Relaxed structures: Zn0.9375Cd0.0625S0.25Se0.75/In0.25Al0.75P on GaAs0.5P0.5(110)

Each layer is strained to the substrate's lattice, and an alloy is one quasirandom cell.

Bulk Zn0.9375Cd0.0625S0.25Se0.75, strained in its (110) plane (1 Cd, 4 S, 12 Se and 15 Zn atoms), relaxed in r2SCAN+rVV10:
32
Lattice="7.839 0 0 0 11.086 0 0 0 8.0066" pbc="T T T"
Se 1.948 4.156 1.039
Se 5.892 4.154 1.04
S 1.964 9.704 1.032
Se 5.87 9.714 1.025
Zn 3.854 11.047 1.007
Zn 0 5.603 1.067
Zn 3.92 5.581 1.073
Zn 0.06 11.069 1.066
S 0.013 7.053 2.87
Zn 1.988 8.305 2.918
S 0.008 1.341 2.99
Se 3.913 1.338 2.987
Zn 1.905 2.694 2.993
Zn 5.936 2.686 2.989
S 3.909 6.938 2.988
Zn 5.853 8.252 2.965
Zn 0.005 0.034 4.938
Zn 3.916 5.615 4.929
Cd 0.002 5.653 4.941
Se 2.046 4.077 4.976
Se 5.794 4.069 4.987
Se 1.95 9.657 4.972
Se 5.891 9.665 4.963
Zn 3.916 11.069 4.997
Se 0.012 1.342 7.018
Se 3.907 1.339 7.021
Zn 1.962 2.793 7.026
Zn 5.876 2.762 7.042
Se 3.907 6.925 7.016
Zn 5.856 8.374 7.018
Se 0.013 7.031 7.126
Zn 1.982 8.423 7.085

Bulk In0.25Al0.75P, strained in its (110) plane (12 Al, 4 In and 16 P atoms), relaxed in r2SCAN+rVV10:
32
Lattice="7.839 0 0 0 11.086 0 0 0 7.8895" pbc="T T T"
P 1.96 4.242 0.888
P 5.879 4.22 0.878
Al 3.933 5.567 0.938
Al 7.825 5.571 0.942
P 2.057 9.673 0.879
Al 3.94 11.06 0.938
In 7.817 11.065 0.931
P 5.781 9.583 0.98
P 3.92 1.205 2.955
In 1.982 2.804 2.972
In 5.857 2.804 2.973
P 4.016 6.816 2.965
P 7.744 6.84 2.959
In 1.973 8.294 2.981
Al 5.865 8.282 2.977
P 0 1.293 3.057
P 5.878 9.67 4.946
P 5.869 4.244 5.042
P 1.969 4.266 5.028
Al 3.932 5.572 4.972
Al 7.824 5.576 4.975
P 1.958 9.76 5.046
Al 3.936 11.063 4.976
Al 7.821 11.064 4.983
P 7.832 1.495 6.801
P 3.932 1.406 6.902
Al 1.978 2.806 6.888
Al 5.865 2.799 6.889
P 3.919 6.948 6.889
P 0 6.972 6.903
Al 1.974 8.296 6.887
Al 5.865 8.295 6.89

A superlattice of the two layers (24 Al, 2 Cd, 8 In, 32 P, 8 S, 24 Se and 30 Zn atoms), relaxed in r2SCAN:
128
Lattice="7.839 0 0 0 11.086 0 0 0 31.792" pbc="T T T"
Zn 3.851 0.01 0.796
Zn 0.062 0.052 0.929
Zn 3.918 5.647 0.936
Zn 0.001 5.663 0.856
Se 5.879 9.687 0.948
Se 1.949 4.133 1.002
Se 5.89 4.143 1.029
S 1.956 9.668 0.97
S 0.013 6.999 2.782
Se 3.912 1.256 2.903
Zn 1.91 2.629 2.942
Zn 5.93 2.618 2.948
S 3.909 6.895 2.944
Zn 5.856 8.209 2.909
Zn 1.985 8.261 2.873
S 0.008 1.283 2.95
Se 2.047 4.02 4.923
Se 5.793 4.019 4.93
Cd 0.005 5.607 4.866
Zn 3.915 5.561 4.872
Se 1.949 9.611 4.921
Se 5.891 9.613 4.913
Zn 3.917 11.025 4.942
Zn 0.003 11.069 4.891
Se 0.007 1.299 6.965
Se 3.912 1.283 6.985
Zn 1.966 2.739 6.983
Zn 5.872 2.727 6.992
Se 3.908 6.873 6.963
Zn 5.861 8.318 6.976
Zn 1.982 8.368 7.03
Se 0.016 6.968 7.076
Se 1.952 4.108 9.006
Se 5.889 4.112 8.998
Zn 3.92 5.548 9.038
Zn 0.002 5.56 9.05
S 1.963 9.654 8.979
Se 5.875 9.652 9.003
Zn 0.058 11.019 9.009
Zn 3.859 10.989 8.99
S 0.01 1.282 10.928
Zn 5.936 2.622 10.93
S 3.909 6.908 10.948
S 0.017 7.001 10.869
Zn 1.984 8.273 10.873
Se 3.915 1.267 10.989
Zn 1.908 2.635 10.955
Zn 5.862 8.217 10.972
Zn 3.917 5.525 12.839
Se 2.053 4.002 12.95
Se 5.796 4.012 12.913
Cd 0.011 5.586 12.946
Se 1.947 9.603 12.929
Zn 0.002 11.067 12.875
Se 5.897 9.6 13.001
Zn 3.921 11.008 13.025
Se 0.006 1.421 14.866
Se 3.926 6.84 14.941
Zn 2.017 8.373 15.05
Se 3.939 1.319 15.073
Zn 1.99 2.855 15.116
Zn 5.873 2.857 15.069
Zn 5.825 8.386 15.137
Se 0 6.993 15.15
P 1.96 4.285 16.943
P 5.885 4.251 16.911
P 2.074 9.699 16.915
Al 3.939 5.549 17.034
Al 7.824 5.555 17.1
P 5.761 9.61 17.084
Al 3.936 11.05 17.103
In 7.818 11.019 17.05
P 3.918 1.272 19.043
In 1.979 2.863 19.027
In 5.858 2.863 19.019
P 4.013 6.854 19.019
In 1.973 8.336 19.026
P -0.001 1.349 19.105
P 7.743 6.885 19.054
Al 5.861 8.318 19.06
Al 3.933 0.019 21.044
Al 7.821 0.025 21.037
Al 3.928 5.611 21.034
P 5.877 9.717 21.013
P 1.965 4.307 21.097
P 5.868 4.285 21.105
Al 7.824 5.615 21.057
P 1.956 9.801 21.099
P 7.829 1.531 22.866
Al 1.974 2.844 22.949
P 3.917 6.994 22.948
Al 5.863 8.34 22.95
P 3.928 1.448 22.958
Al 5.862 2.837 22.951
P 7.837 7.02 22.966
Al 1.971 8.344 22.951
P 1.957 4.285 24.832
P 5.877 4.261 24.829
P 2.053 9.712 24.842
Al 3.934 0.016 24.872
In 7.814 0.026 24.9
Al 3.931 5.609 24.885
Al 7.824 5.612 24.878
P 5.776 9.629 24.921
P 3.92 1.262 26.868
In 1.982 2.857 26.92
In 5.853 2.865 26.94
P 4.016 6.841 26.921
P 7.739 6.879 26.882
In 1.974 8.325 26.947
Al 5.858 8.316 26.902
P 7.835 1.349 27.028
P 5.874 9.725 28.843
Al 3.934 0.03 28.871
Al 7.819 0.022 28.949
Al 7.825 5.629 28.896
P 1.96 4.316 28.985
P 5.875 4.29 29.033
Al 3.928 5.627 28.955
P 1.962 9.816 29.001
Al 5.877 8.315 30.737
P 0.002 1.437 30.845
P 3.917 1.451 30.762
Al 1.953 2.774 30.764
Al 5.884 2.761 30.817
P 0.01 7.035 30.781
Al 1.958 8.364 30.843
P 3.907 7.03 30.852
